Relaxed structures from a DFT study of As on Al's site in GaAl7N8 (Cm)

They can include metastable forms and reference structures, such as a clean host or a free molecule. Learned potentials proposed many of the starting structures, and made any amorphous part.

A periodic cell (Al27AsGa4N32, charge -3, net moment 1 μB), relaxed in DD-RSH-CAM:
64
Lattice="-5.0094 -6.2314 -5.3961 5.0094 -6.2314 5.3961 -5.0098 -6.2314 5.3975" pbc="T T T"
Ga -5 -6.238 -5.377
Al -5.028 -7.804 -2.651
As -2.835 -6.747 -1.988
Al -7.522 -9.356 -1.798
N -4.461 -9.43 -1.831
Al -2.541 -9.278 -1.783
Al -2.462 -3.11 -1.823
N -1.941 -12.454 0.005
Ga -5.058 -9.361 0.016
N -6.995 -9.32 -0.028
N -1.891 -9.343 -0.001
N -1.91 -3.125 -0.004
Al -0.008 -3.129 0.006
N -1.812 -6.205 0.289
N -4.365 -10.953 0.87
Al -2.509 -10.881 0.876
N 0.605 -10.876 0.935
N 0.611 -7.855 0.939
Al -2.52 -7.766 0.864
Al -2.502 -4.676 0.924
N 0.613 -4.616 0.944
N 0.591 -1.613 0.916
Al -7.497 -10.905 0.965
N -4.436 -7.767 0.954
N -6.651 -14.298 2.512
N -6.678 -10.517 2.505
N -1.96 -14.097 2.648
N -1.98 -10.799 2.635
Al -4.858 -14.021 2.682
Al -4.943 -10.876 2.687
Al -0.075 -10.882 2.698
Al -5.044 -7.808 2.731
N -1.917 -7.799 2.722
Al -0.026 -7.806 2.693
N -1.932 -4.669 2.736
Al -0.049 -4.707 2.691
N -4.384 -15.603 3.623
N -4.292 -12.451 3.552
Al -2.243 -12.445 3.617
N 0.625 -9.358 3.554
N -4.386 -9.312 3.644
Al -2.53 -9.325 3.596
N 0.569 -6.253 3.586
N -4.4 -6.23 3.567
Al -2.503 -6.236 3.588
Al 2.474 -6.201 3.611
N -0.194 -12.41 3.668
Al -5.003 -15.582 5.401
Ga -4.972 -12.459 5.378
N -1.956 -9.369 5.375
Ga -0.012 -9.355 5.393
N -1.905 -6.229 5.389
Al -0.001 -6.235 5.39
Al -0.114 -12.466 5.478
N -2.014 -12.46 5.55
N 0.593 -10.937 6.344
Al -2.499 -7.785 6.3
N 0.661 -7.758 6.256
Al 2.525 -7.801 6.273
Al -2.528 -14.042 6.359
Al -2.531 -10.881 6.36
Al -0.028 -10.889 8.127
N -1.923 -13.946 8.151
N -1.924 -10.898 8.15

A periodic cell (Al27AsGa4N32, charge -4), relaxed in DD-RSH-CAM:
64
Lattice="-5.0094 -6.2314 -5.3961 5.0094 -6.2314 5.3961 -5.0098 -6.2314 5.3975" pbc="T T T"
Al -5.056 -7.842 -2.701
N -4.407 -9.382 -1.827
Al -2.51 -9.378 -1.779
N -5.069 -6.307 -1.749
N -6.995 -9.291 -0.155
N -1.953 -12.467 0.011
Ga -5.07 -9.384 0.017
N -1.914 -9.379 0.017
N -1.902 -3.126 -0.019
N -1.808 -6.314 0.385
Al -7.512 -10.894 0.84
N -4.364 -10.973 0.879
Al -2.499 -10.916 0.929
N 0.586 -10.875 0.875
N 0.632 -7.88 0.948
Al -2.487 -4.734 0.86
N 0.615 -4.632 0.946
N 0.609 -1.592 0.919
N -4.42 -7.811 0.953
Al -2.502 -7.836 0.95
N -6.653 -10.091 2.254
N -6.833 -14.312 2.623
N -1.938 -14.116 2.596
Al -5.024 -13.958 2.714
Al -5.019 -10.97 2.691
Al 0.059 -10.964 2.712
N -1.891 -10.855 2.673
Al -5.065 -7.858 2.721
Al -0.028 -7.817 2.691
N -1.934 -4.655 2.693
Al -0.048 -4.681 2.69
N -1.912 -7.87 2.755
As -7.192 -12.011 2.98
Al -2.567 -15.575 3.519
N -4.397 -6.258 3.534
Al -2.499 -6.257 3.517
N -4.441 -15.597 3.585
N -4.165 -12.503 3.605
Al -2.199 -12.501 3.631
N -4.39 -9.369 3.643
Al -2.519 -9.392 3.627
N 0.617 -9.354 3.571
Al 2.51 -9.272 3.576
N 0.556 -6.237 3.584
Al 2.455 -6.183 3.628
N -1.907 -6.24 5.27
Al -5.016 -15.581 5.386
Ga -4.99 -12.493 5.374
Al -4.996 -9.364 5.406
N -1.963 -9.368 5.409
Ga -0.03 -9.368 5.403
Ga -5.004 -6.245 5.383
Al -0.031 -6.24 5.393
Al -0.052 -12.503 5.453
N -1.945 -12.475 5.555
N 0.607 -10.954 6.32
N 0.6 -7.764 6.284
Al 2.479 -7.809 6.267
Al -2.501 -14.079 6.36
Al -2.52 -10.903 6.354
Al -2.491 -7.728 6.356
N -1.912 -10.932 8.142
Al -0.021 -10.916 8.098
N -1.928 -13.872 8.167

A periodic cell (Al27AsGa4N32, charge +1, atomic moments summing to 0.7 μB), relaxed in r2SCAN:
64
Lattice="-5.0094 -6.2314 -5.3961 5.0094 -6.2314 5.3961 -5.0098 -6.2314 5.3975" pbc="T T T"
Al -5.031 -7.829 -2.717
N -4.388 -9.353 -1.845
Al -2.501 -9.412 -1.795
N -4.474 -6.232 -1.784
As -2.52 -6.232 -1.847
N -6.91 -12.464 0.006
N -1.901 -9.355 -0.005
N -6.966 -9.337 -0.019
Ga -5.018 -9.349 -0.01
N -1.969 -6.232 -0.015
N -1.901 -3.11 -0.005
Al -7.521 -10.891 0.862
N -4.391 -10.932 0.905
Al -2.502 -10.913 0.893
N 0.613 -10.878 0.92
N -4.404 -7.762 0.916
Al -2.523 -7.829 0.911
N 0.6 -7.818 0.91
Al -2.523 -4.636 0.911
N 0.6 -4.646 0.91
N 0.612 -1.586 0.92
N -6.865 -14.146 2.656
Al -4.96 -14.044 2.684
N -1.907 -14.023 2.693
Al -4.96 -10.883 2.684
N -1.907 -10.905 2.693
Al -0.022 -10.868 2.679
N -6.865 -10.781 2.656
Al -5.008 -7.781 2.701
N -1.897 -7.79 2.686
Al 0 -7.785 2.693
N -1.897 -4.674 2.686
Al 0 -4.68 2.693
N -4.405 -12.464 3.538
N -4.408 -15.591 3.593
Al -2.511 -15.584 3.583
Al -2.501 -12.464 3.586
N -4.409 -9.336 3.593
Al -2.512 -9.344 3.583
N 0.621 -9.343 3.551
Al 2.508 -9.285 3.602
N -4.38 -6.232 3.556
Al -2.49 -6.232 3.589
N 0.587 -6.232 3.589
Al 2.492 -6.232 3.583
Al -5.001 -15.582 5.389
Ga -4.977 -12.464 5.379
N -1.921 -12.464 5.388
Al -0.029 -12.464 5.443
N -1.957 -9.358 5.377
Al -5.001 -9.345 5.389
Ga -0.009 -9.347 5.386
Al 0.011 -6.232 5.392
N 3.056 -6.232 5.382
Al -2.512 -14.02 6.295
Al -2.512 -10.907 6.294
N 0.605 -10.933 6.312
Al -2.512 -7.805 6.258
N 0.618 -7.763 6.301
Al 2.508 -7.783 6.289
N -1.898 -13.998 8.084
N -1.898 -10.929 8.083
Al 0.002 -10.914 8.097
Ga -0.005 -12.464 10.781
